Relaxed point defects in Nd2PdO4 (Cmce)

Each is one defect in a periodic cell, named by the atoms that it adds and removes. Nearby atoms may have rearranged, and its site needn't be the most stable one. Unless it was free, the lattice is the bulk crystal's, which may come from another functional.

One Nd vacancy (Nd23O48Pd12, charge -3), loosely relaxed in r2SCAN:
83
Lattice="0 0 11.3525 6.2905 -8.5196 5.6763 6.2905 8.5196 5.6763" pbc="T T T"
Nd 2.032 -0.011 2.779
O 3.255 1.46 4.244
O 3.16 -1.37 4.337
Nd 4.32 5.626 5.597
Nd 4.317 -5.628 5.748
Pd 6.283 -2.849 5.675
Pd 0.006 -0.002 5.675
Nd 4.417 0 5.675
Pd 6.282 2.845 5.674
O 6.207 -6.787 6.778
O 6.383 -1.132 6.801
O 6.19 4.582 6.776
O 3.158 1.369 7.013
O 3.256 -1.462 7.104
O 6.247 -3.949 7.413
O 6.248 1.721 7.386
O 6.34 7.431 7.412
Nd 8.229 -2.821 8.422
Pd 6.279 -5.679 8.516
Nd 4.287 2.868 8.47
Pd 6.288 5.685 8.503
Nd 4.318 -2.817 8.647
Nd 2.034 0.007 8.571
Pd 6.274 -0.008 8.554
Nd 8.19 2.763 8.611
O 6.38 -7.414 9.625
O 6.37 -1.751 9.614
O 6.177 3.968 9.622
O 9.385 -4.234 9.836
O 3.076 1.585 9.8
O 2.972 -1.501 9.874
O 9.424 -1.374 9.883
O 9.568 1.466 9.965
O 9.33 4.308 10.011
O 6.675 1.274 10.077
O 6.221 -4.57 10.243
O 6.297 6.785 10.247
Nd 8.223 -5.741 11.261
Pd 6.269 2.806 11.347
Nd 4.336 5.64 11.254
Nd 4.336 -5.647 11.443
Pd 6.265 -2.81 11.354
Nd 8.254 -0.003 11.35
Pd 12.568 -0.002 11.351
Nd 8.226 5.737 11.438
O 6.293 -6.79 12.455
O 6.224 4.564 12.46
O 6.673 -1.276 12.619
O 9.333 -4.312 12.686
O 9.571 -1.468 12.733
O 9.423 1.37 12.814
O 2.972 1.495 12.826
O 3.071 -1.592 12.905
O 9.385 4.231 12.865
O 6.18 -3.97 13.081
O 6.371 1.745 13.085
O 6.382 7.409 13.077
Nd 8.192 -2.766 14.086
Pd 6.272 0.002 14.146
Nd 4.317 2.813 14.052
Pd 6.287 -5.688 14.198
Nd 4.287 -2.87 14.234
Nd 10.695 0.013 14.178
Pd 6.279 5.675 14.186
Nd 8.229 2.816 14.275
O 6.341 -7.433 15.29
O 6.251 -1.727 15.313
O 6.243 3.945 15.289
O 9.372 -4.157 15.538
O 9.426 -1.341 15.555
O 9.509 1.466 15.649
O 9.418 4.265 15.696
O 6.192 -4.587 15.927
O 6.382 1.128 15.898
O 6.207 6.786 15.923
Nd 8.234 -5.743 16.966
Nd 8.267 -0.002 17.025
Nd 8.233 5.742 17.089
O 9.422 -4.268 18.357
O 9.511 -1.468 18.402
O 9.422 1.337 18.497
O 9.375 4.153 18.512
Nd 10.696 -0.014 19.874

One Pd vacancy (Nd24O48Pd11, charge -2), loosely relaxed in r2SCAN:
83
Lattice="0 0 11.3525 6.2905 -8.5196 5.6763 6.2905 8.5196 5.6763" pbc="T T T"
Nd 1.863 0.004 2.773
O 3.105 -1.36 4.249
O 3.125 1.474 4.239
O 3.166 -4.225 4.267
Nd 4.43 -5.749 5.665
Pd 6.291 -2.813 5.677
Pd 0.001 -0.001 5.676
Nd 4.303 -0.001 5.677
Pd 6.291 2.81 5.676
Nd 4.43 5.744 5.687
O 6.296 -1.066 6.743
O 6.289 4.536 6.793
O 6.29 -6.769 6.976
O 3.125 -1.477 7.114
O 3.104 1.358 7.103
O 3.165 4.222 7.086
O 6.288 -3.88 7.434
O 6.293 1.742 7.423
O 6.296 7.212 7.424
Pd 6.292 -5.596 8.549
Nd 4.324 -2.84 8.533
Nd 8.255 -2.836 8.528
Pd 6.292 -0.012 8.495
Nd 4.329 2.833 8.511
Nd 8.254 2.832 8.514
Nd 1.862 -0.006 8.578
Pd 6.292 5.625 8.582
O 6.294 -7.388 9.64
O 6.288 -1.738 9.587
O 6.289 3.832 9.626
O 3.095 -4.185 9.945
O 9.48 -4.184 9.939
O 3.129 -1.354 9.948
O 9.45 -1.355 9.947
O 3.137 1.461 9.937
O 9.448 1.461 9.939
O 6.293 1.037 10.248
O 6.288 -4.511 10.324
O 6.29 6.752 10.292
Nd 4.341 -5.659 11.343
Nd 8.241 -5.66 11.341
Pd 6.291 2.775 11.335
Pd 6.292 -2.778 11.37
Nd 4.343 -0.002 11.352
Nd 8.242 -0.001 11.354
Nd 4.34 5.654 11.361
Nd 8.242 5.658 11.365
O 6.294 -6.755 12.413
O 6.292 4.508 12.382
O 6.293 -1.04 12.457
O 3.139 -1.465 12.768
O 9.45 -1.464 12.766
O 3.131 1.352 12.756
O 9.451 1.351 12.76
O 3.097 4.181 12.762
O 9.482 4.181 12.765
O 6.292 -3.835 13.079
O 6.291 1.735 13.119
O 6.294 7.385 13.064
Pd 6.293 -5.628 14.123
Nd 10.724 0.005 14.125
Nd 4.329 -2.837 14.196
Nd 8.255 -2.834 14.192
Pd 6.292 0.009 14.211
Nd 4.326 2.836 14.173
Nd 8.255 2.834 14.177
Pd 6.291 5.593 14.156
O 6.293 -7.215 15.282
O 6.291 -1.744 15.282
O 6.288 3.877 15.272
O 9.414 -4.226 15.615
O 9.48 -1.359 15.6
O 9.462 1.474 15.593
O 6.289 6.767 15.728
O 6.289 -4.538 15.912
O 6.294 1.063 15.963
Nd 8.151 -5.75 17.014
Nd 8.283 -0.001 17.03
Nd 8.151 5.748 17.045
O 9.415 4.222 18.442
O 9.463 -1.477 18.465
O 9.48 1.357 18.459
Nd 10.724 -0.009 19.934

One interstitial O atom (Nd24O49Pd12, charge -2), loosely relaxed in r2SCAN:
85
Lattice="0 0 11.3525 6.2905 -8.5196 5.6763 6.2905 8.5196 5.6763" pbc="T T T"
Nd 1.925 0.005 2.803
O 3.34 -4.202 4.203
O 3.103 -1.401 4.21
O 3.098 1.465 4.259
Nd 4.295 -0.058 5.649
Nd 4.468 -5.69 5.664
Pd 0.012 0.016 5.682
Nd 4.304 5.735 5.71
O 6.223 -1.167 6.738
O 6.449 -6.739 6.781
O 6.221 4.595 6.751
O 3.339 -4.283 7.083
O 3.081 -1.514 7.064
O 3.143 1.358 7.081
O 3.119 4.205 7.106
O 6.366 -3.949 7.438
O 6.347 1.722 7.41
O 6.25 7.49 7.393
Pd 6.317 -5.677 8.524
Nd 4.372 -2.816 8.502
Nd 8.252 -2.842 8.531
Pd 6.272 -0.053 8.495
Nd 1.952 -0.008 8.504
Nd 4.402 2.845 8.457
Pd 6.277 5.722 8.464
Nd 8.258 2.81 8.655
O 6.276 -7.423 9.606
O 6.293 -1.78 9.616
O 6.279 4.05 9.588
O 3.133 -4.207 9.886
O 3.129 -1.374 9.914
O 9.611 1.439 9.925
O 3.222 1.478 9.923
O 3.251 4.318 9.946
O 9.439 -4.204 9.961
O 9.38 -1.334 9.965
O 6.252 1.078 10.153
O 6.254 -4.612 10.268
O 6.302 6.803 10.255
Nd 4.277 -5.689 11.338
Pd 6.304 -2.861 11.343
Nd 4.376 -0.053 11.337
Nd 8.248 5.517 11.299
Nd 8.208 -5.678 11.362
Nd 8.241 0.155 11.394
Pd 6.047 2.84 11.353
O 7.917 2.828 11.354
Nd 4.387 5.731 11.378
O 6.246 -6.754 12.435
O 6.291 -1.129 12.446
O 6.282 4.6 12.552
O 3.084 -1.479 12.714
O 9.381 -1.449 12.814
O 3.237 1.355 12.776
O 9.626 1.357 12.809
O 3.243 4.192 12.795
O 6.305 -3.943 13.096
O 6.264 1.624 13.113
O 6.28 7.455 13.086
Nd 8.253 2.872 14.025
Nd 4.351 -2.81 14.099
Pd 6.315 -5.689 14.178
Nd 8.228 -2.862 14.234
Pd 6.274 -0.048 14.238
Pd 6.278 5.729 14.21
Nd 10.63 -0.034 14.269
Nd 4.402 2.815 14.269
O 6.34 -7.42 15.262
O 6.259 -1.816 15.31
O 6.35 3.953 15.292
O 9.344 1.479 15.605
O 9.383 -1.371 15.669
O 6.456 -4.625 15.918
O 6.196 1.083 15.95
O 6.234 6.838 15.968
Pd 6.309 -8.469 17.039
Nd 8.336 -5.677 17.036
Pd 6.309 -2.896 17.015
Pd 6.291 2.839 17.027
Nd 8.178 5.639 16.978
Nd 8.165 0.029 17.069
O 9.366 4.19 18.434
O 9.41 -1.474 18.462
O 9.416 1.358 18.473
Nd 10.651 -0.027 19.87

One interstitial Nd atom (Nd25O48Pd12, charge +3), loosely relaxed in r2SCAN:
85
Lattice="0 0 11.3525 6.2905 -8.5196 5.6763 6.2905 8.5196 5.6763" pbc="T T T"
Nd 2.043 -0.049 2.917
O 3.238 1.451 4.27
O 3.271 -1.367 4.36
Nd 4.481 5.615 5.586
Pd 6.256 -2.814 5.651
Pd 0.056 0.039 5.679
Nd 4.49 0.055 5.743
Pd 6.274 8.498 5.705
Nd 1.995 -2.578 5.856
O 6.504 -1.152 6.74
O 6.399 4.532 6.803
O 5.907 -6.876 6.895
O 3.207 4.229 7.038
O 3.169 1.375 7.103
O 3.376 -1.418 7.216
O 6.397 -4.07 7.314
O 6.284 1.65 7.342
O 6.421 7.44 7.411
Nd 8.22 2.815 8.313
Nd 8.37 -2.829 8.398
Nd 4.454 2.864 8.369
Pd 6.368 -0.098 8.487
Pd 6.313 5.702 8.48
Pd 6.245 -5.711 8.575
Nd 4.434 -2.909 8.59
Nd 2.108 0.002 8.624
O 6.347 -7.436 9.621
O 6.506 -1.798 9.612
O 6.179 4.075 9.637
O 9.656 -1.429 9.804
O 9.446 -4.217 9.881
O 3.436 1.436 9.933
O 9.362 1.46 9.871
O 3.175 -4.218 10.004
O 3.33 -1.404 10.013
O 3.177 4.229 9.953
O 6.392 1.062 10.106
O 9.066 4.248 10.058
O 6.453 6.85 10.212
O 6.321 -4.603 10.26
Nd 8.306 -0.253 11.18
Nd 4.516 5.745 11.238
Nd 8.28 -5.691 11.334
Pd 3.758 2.818 11.317
Nd 4.421 -5.679 11.369
Pd 6.347 -2.886 11.358
Nd 4.55 -0.098 11.447
Nd 7.034 2.846 11.363
Nd 10.41 2.842 11.368
O 6.332 -6.768 12.463
O 6.489 -1.184 12.502
O 6.316 4.615 12.603
O 9.581 -1.481 12.668
O 3.168 1.422 12.688
O 9.075 1.417 12.673
O 3.279 4.189 12.69
O 3.245 -4.311 12.824
O 9.297 4.21 12.847
O 3.288 -1.462 12.88
O 6.313 -3.931 13.093
O 6.175 1.59 13.067
O 6.53 7.473 13.097
Nd 8.318 -2.799 14.088
Nd 10.659 0.068 14.053
Pd 6.264 -5.657 14.152
Pd 6.308 -0.032 14.228
Pd 6.354 5.776 14.222
Nd 4.354 -2.93 14.341
Nd 4.429 2.836 14.268
Nd 8.213 2.829 14.422
O 6.407 -1.772 15.295
O 6.257 4.016 15.349
O 6.484 -7.267 15.429
O 9.556 -1.395 15.499
O 9.563 1.457 15.576
O 5.905 -4.491 15.83
O 6.438 1.142 15.895
O 6.496 6.832 15.965
Nd 8.357 -0.058 16.958
Pd 6.325 2.836 17.023
Nd 7.477 -5.64 17.082
Nd 8.345 5.734 17.113
O 9.638 -1.453 18.373
O 9.483 1.359 18.398
Nd 10.753 0.054 19.803

One interstitial Pd atom (Nd24O48Pd13, charge +2), loosely relaxed in r2SCAN:
85
Lattice="0 0 11.3525 6.2905 -8.5196 5.6763 6.2905 8.5196 5.6763" pbc="T T T"
Nd 1.946 0.032 2.796
O 3.122 -1.384 4.241
O 3.123 1.469 4.251
Nd 5.134 -5.669 5.682
Nd 4.321 0.002 5.657
Pd 6.247 2.837 5.673
Nd 4.325 5.673 5.692
O 6.246 -1.104 6.771
O 6.287 4.542 6.808
O 6.625 -6.914 6.908
O 3.118 -1.472 7.098
O 3.117 1.357 7.082
O 3.122 4.201 7.102
O 6.191 -4.084 7.274
O 6.274 1.694 7.375
O 6.26 7.387 7.424
Nd 8.147 2.856 8.399
Nd 4.313 -2.86 8.503
Nd 8.231 -2.845 8.515
Nd 1.935 -0.006 8.507
Pd 6.254 -0.025 8.51
Nd 4.367 2.83 8.475
Pd 6.264 5.666 8.522
Pd 6.356 -5.712 8.577
O 6.263 -7.433 9.643
O 6.249 -1.767 9.597
O 6.29 3.939 9.621
O 3.126 -4.218 9.929
O 3.11 -1.4 9.907
O 9.407 -1.378 9.928
O 3.183 1.434 9.894
O 9.309 1.475 9.922
O 3.268 4.317 9.932
O 9.407 -4.202 9.95
O 9.389 4.269 9.987
O 6.253 1.087 10.238
O 6.248 6.815 10.237
O 6.249 -4.587 10.251
Nd 4.334 -5.682 11.348
Pd 6.277 -2.862 11.336
Nd 4.355 -0.061 11.324
Pd 6.144 2.836 11.35
Pd 8.91 2.834 11.348
Nd 8.227 -5.686 11.35
Pd 0.051 -0.062 11.38
Nd 8.144 -0.113 11.35
Nd 2.182 2.842 11.354
Nd 4.354 5.73 11.381
Nd 8.152 5.78 11.351
O 6.247 -6.78 12.458
O 6.243 -1.143 12.465
O 6.262 4.587 12.463
O 9.383 1.398 12.713
O 3.111 -1.486 12.759
O 9.412 -1.465 12.785
O 3.264 1.355 12.766
O 3.187 4.238 12.81
O 9.33 4.187 12.773
O 6.263 -3.933 13.062
O 6.288 1.737 13.083
O 6.247 7.438 13.105
Pd 6.356 -5.652 14.131
Nd 8.235 -2.877 14.234
Nd 4.311 -2.815 14.166
Pd 6.264 0.008 14.178
Nd 10.602 -0.034 14.214
Nd 4.359 2.841 14.229
Pd 6.253 5.698 14.19
Nd 8.15 2.821 14.3
O 6.257 -1.711 15.277
O 6.272 3.98 15.323
O 6.191 -7.278 15.432
O 9.405 -1.363 15.621
O 9.426 1.456 15.604
O 6.627 -4.448 15.796
O 6.29 1.131 15.892
O 6.244 6.78 15.93
Pd 6.344 -2.779 16.999
Nd 8.206 0.007 17.037
Pd 12.566 0.015 17.045
Nd 8.202 5.667 17.014
O 9.418 1.374 18.449
O 9.425 4.219 18.446
O 9.403 -1.443 18.47
Nd 10.604 0.015 19.877

O in place of one Nd atom (Nd23O49Pd12, charge -1), loosely relaxed in r2SCAN:
84
Lattice="0 0 11.3525 6.2905 -8.5196 5.6763 6.2905 8.5196 5.6763" pbc="T T T"
Nd 2.009 -0.033 2.844
O 3.197 1.462 4.318
O 3.195 -1.385 4.37
Nd 4.389 5.649 5.599
Nd 4.307 -5.676 5.69
Nd 4.367 0.015 5.732
O 6.168 -6.806 6.791
O 6.292 -1.147 6.801
O 6.302 4.573 6.779
O 3.177 4.199 7.044
O 3.165 -4.282 7.139
O 3.075 1.379 7.135
O 3.128 -1.472 7.189
O 6.287 -3.967 7.411
O 6.204 1.706 7.361
O 6.345 7.419 7.401
Nd 1.799 0.004 8.384
Pd 6.258 -5.694 8.528
Nd 4.421 -2.816 8.53
Nd 8.26 -2.828 8.472
Pd 6.289 -0.009 8.545
Nd 4.348 2.843 8.476
Pd 6.272 5.688 8.503
Nd 8.181 2.783 8.562
O 6.321 -7.43 9.608
O 6.381 -1.741 9.626
O 6.176 3.974 9.625
O 9.42 -4.226 9.885
O 9.471 -1.381 9.885
O 9.521 1.463 9.91
O 3.154 -4.064 9.965
O 3.161 -1.11 10.009
O 3.153 1.276 9.997
O 9.338 4.295 9.966
O 6.662 1.295 10.054
O 6.246 -4.573 10.239
O 6.289 6.769 10.244
O 3.937 0.08 10.38
Nd 8.222 -5.675 11.311
Nd 8.249 -0.018 11.328
Pd 12.573 -0.007 11.346
Nd 4.317 5.612 11.273
Nd 4.324 -5.643 11.386
Pd 6.275 -2.813 11.358
Pd 6.259 2.796 11.355
Nd 8.219 5.687 11.393
O 6.281 -6.817 12.467
O 6.237 4.55 12.463
O 6.681 -1.293 12.635
O 9.57 -1.486 12.721
O 3.132 4.229 12.727
O 9.39 1.373 12.777
O 3.102 -1.572 12.927
O 2.945 1.484 12.882
O 6.267 7.376 13.036
O 6.259 -3.98 13.08
O 6.366 1.737 13.091
Nd 8.233 -2.8 14.088
Nd 10.66 0.023 14.144
Nd 4.324 2.783 14.125
Pd 6.277 -5.684 14.203
Nd 4.341 -2.866 14.245
Pd 6.272 -0.006 14.152
Nd 8.236 2.872 14.212
Pd 6.273 5.656 14.181
O 6.299 -7.425 15.292
O 6.318 -1.74 15.316
O 6.263 3.935 15.277
O 9.441 -1.384 15.548
O 9.359 -4.336 15.569
O 9.45 1.505 15.609
O 6.203 -4.598 15.931
O 6.274 1.107 15.908
O 6.385 6.785 15.901
Pd 6.282 -2.858 17.019
Nd 8.226 -0.023 16.979
Pd 12.544 -0.012 16.991
Pd 6.292 2.838 17.009
Nd 8.18 -5.716 17.12
Nd 8.255 5.744 17.168
O 9.451 -1.48 18.379
O 9.379 1.353 18.433
O 9.42 4.171 18.482
Nd 10.622 0.004 19.817

O in place of one Nd atom (Nd23O49Pd12, charge -3), loosely relaxed in r2SCAN:
84
Lattice="0 0 11.3525 6.2905 -8.5196 5.6763 6.2905 8.5196 5.6763" pbc="T T T"
Nd 2.037 0.023 2.697
O 3.292 1.447 4.172
O 3.099 -1.37 4.272
Nd 4.431 -0.051 5.595
Nd 4.285 5.65 5.649
Pd 6.272 -2.84 5.69
Pd 0.013 0.003 5.68
Pd 6.272 2.833 5.692
Pd 6.282 8.505 5.68
Nd 4.332 -5.627 5.787
O 6.252 -6.79 6.788
O 6.365 -1.128 6.814
O 6.116 4.553 6.83
O 3.304 1.416 6.931
O 3.217 -1.459 7.04
O 6.218 -3.938 7.435
O 6.334 1.722 7.408
O 6.304 7.422 7.428
Nd 2.026 0.163 8.395
Nd 4.322 2.934 8.444
Pd 6.287 -5.679 8.527
Nd 8.235 -2.826 8.464
Pd 6.272 5.693 8.535
Nd 4.341 -2.783 8.609
Pd 6.287 -0.008 8.573
Nd 8.219 2.73 8.663
O 6.422 -7.412 9.63
O 6.442 -1.749 9.637
O 6.233 3.969 9.642
O 3.882 -0.824 9.728
O 2.929 1.754 9.673
O 9.445 -4.231 9.841
O 2.576 -1.523 9.823
O 9.398 -1.375 9.942
O 9.579 1.455 10.024
O 9.361 4.298 10.026
O 3.201 -4.211 10.066
O 6.675 1.272 10.11
O 6.29 -4.576 10.251
O 6.25 6.795 10.262
Nd 8.289 -5.745 11.216
Nd 4.318 5.692 11.302
Pd 6.278 -2.812 11.356
Nd 8.246 0.012 11.407
Pd 6.284 2.819 11.365
Nd 8.205 5.72 11.418
Nd 4.402 -5.629 11.487
O 6.449 -6.805 12.486
O 6.195 4.568 12.48
O 6.647 -1.282 12.645
O 9.281 -4.291 12.708
O 3.016 -1.631 12.833
O 9.537 -1.463 12.799
O 3.047 1.508 12.757
O 9.45 1.374 12.865
O 9.365 4.234 12.871
O 6.12 -3.981 13.079
O 6.432 1.742 13.093
O 6.348 7.41 13.086
Nd 4.365 2.836 14.026
Nd 8.157 -2.761 14.134
Pd 6.277 -5.685 14.216
Nd 4.256 -2.865 14.221
Pd 6.283 0.013 14.168
Nd 10.687 0.006 14.232
Pd 6.275 5.68 14.207
Nd 8.275 2.828 14.317
O 6.335 -7.437 15.302
O 6.168 -1.713 15.333
O 6.314 3.948 15.315
O 9.413 -4.094 15.552
O 9.368 -1.306 15.604
O 9.551 1.497 15.709
O 6.191 -4.573 15.935
O 6.425 1.134 15.914
O 6.145 6.764 15.952
Nd 8.224 -5.691 16.973
Nd 8.285 0.051 17.105
Nd 8.128 5.59 17.163
O 9.417 -4.252 18.374
O 9.487 -1.452 18.459
O 9.342 4.123 18.535
O 9.513 1.35 18.551
Nd 10.705 -0.047 19.946

O in place of one Nd atom (Nd23O49Pd12, charge -2, atomic moments summing to 0.9 μB), loosely relaxed in r2SCAN:
84
Lattice="0 0 11.3525 6.2905 -8.5196 5.6763 6.2905 8.5196 5.6763" pbc="T T T"
Nd 2.036 0.026 2.704
O 3.294 1.451 4.17
O 3.092 -1.372 4.296
Nd 4.426 -0.044 5.595
Nd 4.282 5.658 5.641
Pd 6.275 -2.846 5.68
Pd 6.274 2.828 5.679
Pd 6.286 8.505 5.678
Nd 4.356 -5.626 5.782
O 6.287 -6.793 6.784
O 6.344 -1.131 6.804
O 6.106 4.54 6.831
O 3.268 1.415 6.929
O 3.187 -1.439 7.106
O 6.174 -3.944 7.427
O 6.348 1.716 7.394
O 6.306 7.417 7.422
Nd 1.945 0.19 8.31
Nd 4.349 2.918 8.418
Pd 6.28 -5.684 8.523
Nd 8.218 -2.831 8.467
Pd 6.26 5.69 8.534
Nd 4.353 -2.783 8.561
Pd 6.296 -0.007 8.559
Nd 8.233 2.727 8.665
O 6.422 -7.413 9.624
O 6.361 -1.761 9.617
O 6.241 3.963 9.636
O 3.047 1.601 9.707
O 9.446 -4.224 9.831
O 2.695 -1.375 9.938
O 9.369 -1.375 9.946
O 3.876 -0.617 9.919
O 3.19 -4.125 10.043
O 9.592 1.456 10.028
O 9.366 4.298 10.031
O 6.675 1.26 10.104
O 6.28 -4.576 10.242
O 6.228 6.784 10.263
Nd 8.285 -5.73 11.196
Nd 4.295 5.664 11.302
Pd 6.27 -2.813 11.354
Nd 8.249 0.031 11.427
Pd 6.285 2.81 11.358
Nd 8.197 5.714 11.413
Nd 4.391 -5.612 11.481
O 6.458 -6.816 12.49
O 6.188 4.56 12.478
O 6.644 -1.286 12.636
O 9.293 -4.295 12.7
O 3.016 -1.629 12.84
O 9.536 -1.464 12.805
O 3.081 1.48 12.752
O 9.471 1.389 12.87
O 9.396 4.253 12.87
O 6.112 -3.984 13.073
O 6.456 1.734 13.086
O 6.322 7.401 13.074
Nd 4.371 2.836 14.026
Nd 8.159 -2.78 14.133
Pd 6.273 -5.678 14.212
Nd 4.258 -2.861 14.225
Pd 6.284 0.007 14.162
Nd 10.684 -0.001 14.239
Pd 6.275 5.673 14.203
Nd 8.276 2.84 14.307
O 6.354 -7.431 15.299
O 6.169 -1.72 15.327
O 6.315 3.944 15.307
O 9.414 -4.17 15.534
O 9.361 -1.327 15.608
O 9.542 1.516 15.706
O 6.228 -4.583 15.937
O 6.412 1.124 15.91
O 6.178 6.766 15.943
Nd 8.257 -5.75 16.963
Pd 12.579 -0.001 17.018
Nd 8.284 0.052 17.106
Nd 8.107 5.598 17.192
O 9.379 -4.274 18.369
O 9.474 -1.466 18.46
O 9.523 1.351 18.547
O 9.328 4.13 18.527
Nd 10.684 -0.056 19.946

O in place of one Pd atom (Nd24O49Pd11, charge -2), loosely relaxed in r2SCAN:
84
Lattice="0 0 11.3525 6.2905 -8.5196 5.6763 6.2905 8.5196 5.6763" pbc="T T T"
Nd 1.87 0.012 2.788
O 3.175 1.468 4.227
O 3.096 -1.354 4.279
Nd 4.332 -5.731 5.695
Pd 0.013 -0.003 5.698
Nd 4.372 -0.012 5.654
Pd 6.289 2.801 5.684
Nd 4.44 5.735 5.66
O 6.38 -1.091 6.743
O 6.282 4.524 6.808
O 6.282 -6.745 7.08
O 3.244 -1.516 7.11
O 3.131 1.326 7.068
O 3.141 4.214 7.065
O 6.292 -3.896 7.441
O 6.251 1.722 7.421
O 6.333 7.206 7.433
Nd 8.26 -2.828 8.498
Nd 2.005 -0.123 8.515
Pd 6.292 -0.032 8.493
Nd 4.3 2.825 8.499
Nd 8.194 2.839 8.5
Pd 6.306 -5.582 8.612
Nd 4.36 -2.914 8.579
Pd 6.292 5.625 8.593
O 6.327 -1.748 9.601
O 6.215 3.829 9.628
O 6.324 -7.391 9.678
O 9.472 -4.187 9.913
O 9.459 -1.363 9.921
O 3.136 1.433 9.927
O 9.333 1.486 9.911
O 3.194 -1.403 9.97
O 9.388 4.305 9.97
O 6.267 1.02 10.241
O 6.291 6.753 10.308
O 6.267 -4.489 10.374
Nd 8.254 -5.685 11.308
Nd 8.238 -0.013 11.326
Pd 6.277 2.759 11.325
Nd 4.337 5.616 11.32
Nd 4.333 -5.662 11.364
Pd 6.285 -2.767 11.395
Nd 4.352 0.001 11.371
Nd 8.227 5.671 11.405
O 6.302 -6.728 12.398
O 6.254 4.489 12.363
O 6.312 -1.029 12.468
O 9.481 -1.465 12.743
O 3.112 1.355 12.746
O 3.149 -1.459 12.795
O 9.413 1.34 12.764
O 9.414 4.185 12.828
O 6.253 -3.803 13.116
O 6.272 1.722 13.112
O 6.362 7.374 13.085
Pd 6.286 -5.578 14.098
Nd 10.754 0.02 14.092
Nd 4.323 2.846 14.141
Pd 6.305 5.552 14.147
Nd 4.299 -2.838 14.238
Nd 8.259 -2.808 14.16
Pd 6.296 0.006 14.215
Nd 8.23 2.799 14.218
O 6.574 -7.228 15.125
O 6.284 -1.748 15.294
O 6.259 3.849 15.272
O 9.356 -4.241 15.594
O 9.506 -1.372 15.568
O 9.504 1.459 15.59
O 9.363 4.306 15.658
O 6.337 6.684 15.728
O 6.219 -4.578 15.928
O 6.363 1.063 15.963
O 5.635 -7.631 16.155
Nd 8.132 -5.767 17.02
Pd 6.294 -2.839 17.031
Nd 8.323 -0.02 17.014
Nd 8.154 5.746 17.078
O 9.365 -4.35 18.405
O 9.51 -1.492 18.445
O 9.465 1.358 18.459
O 9.414 4.224 18.472
Nd 10.717 -0.014 19.921

O in place of one Pd atom (Nd24O49Pd11, charge -4), loosely relaxed in r2SCAN:
84
Lattice="0 0 11.3525 6.2905 -8.5196 5.6763 6.2905 8.5196 5.6763" pbc="T T T"
Nd 1.848 -0.012 2.814
O 3.269 -4.256 4.168
O 3.182 -1.369 4.217
O 3.119 1.469 4.276
O 3.285 4.345 4.31
Nd 4.461 -6.028 5.577
Pd 0.029 -0.002 5.674
Nd 4.339 0.001 5.675
Nd 4.46 6.024 5.769
O 6.323 -1.068 6.73
O 6.349 4.547 6.784
O 6.304 -6.787 7.043
O 3.29 -4.346 7.037
O 3.119 -1.469 7.074
O 3.18 1.368 7.132
O 3.268 4.255 7.18
O 6.324 -3.899 7.428
O 6.316 1.744 7.413
O 6.288 7.15 7.443
Nd 8.294 2.876 8.381
Nd 8.255 -2.911 8.539
Nd 4.348 -2.829 8.471
Nd 1.845 0.013 8.534
Pd 6.294 -0.018 8.488
Pd 6.332 -5.599 8.582
Nd 4.387 2.82 8.574
Pd 6.33 5.593 8.611
O 6.248 -7.414 9.631
O 6.241 -1.742 9.565
O 6.392 3.797 9.636
O 9.234 1.478 9.825
O 3.171 -4.164 9.908
O 9.237 -1.467 9.935
O 3.106 -1.343 9.905
O 3.081 1.468 9.948
O 3.229 4.274 10.037
O 6.172 1.018 10.245
O 6.416 -4.486 10.333
O 6.407 6.727 10.321
Nd 4.423 -5.711 11.277
O 10.879 -0.002 11.35
Pd 6.304 2.745 11.34
Nd 8.351 5.571 11.296
Nd 8.349 -5.572 11.407
Pd 6.305 -2.747 11.364
Nd 4.289 -0.001 11.351
Nd 8.238 0.001 11.353
Nd 4.425 5.707 11.423
O 6.409 -6.733 12.382
O 6.424 4.481 12.374
O 6.171 -1.022 12.461
O 3.23 -4.276 12.665
O 3.082 -1.473 12.754
O 3.108 1.342 12.795
O 9.241 1.464 12.769
O 3.172 4.162 12.794
O 9.237 -1.481 12.878
O 6.398 -3.802 13.067
O 6.245 1.742 13.14
O 6.248 7.411 13.07
Nd 10.719 0.078 13.863
Pd 6.327 -5.597 14.093
Nd 4.39 -2.821 14.129
Pd 6.332 5.599 14.122
Pd 6.295 0.018 14.216
Nd 4.348 2.827 14.232
Nd 8.257 2.912 14.157
Nd 8.295 -2.879 14.324
O 6.282 -7.152 15.264
O 6.317 -1.744 15.29
O 6.321 3.898 15.276
O 9.469 1.498 15.546
O 9.59 -1.362 15.638
O 6.302 6.792 15.66
O 6.351 -4.547 15.918
O 6.32 1.066 15.975
Pd 6.303 -2.826 17.028
Nd 8.38 0.001 17.028
Pd 6.303 2.825 17.028
Nd 8.176 5.722 16.997
Nd 8.177 -5.725 17.058
O 9.588 1.361 18.42
O 9.472 -1.499 18.509
Nd 10.72 -0.08 20.194
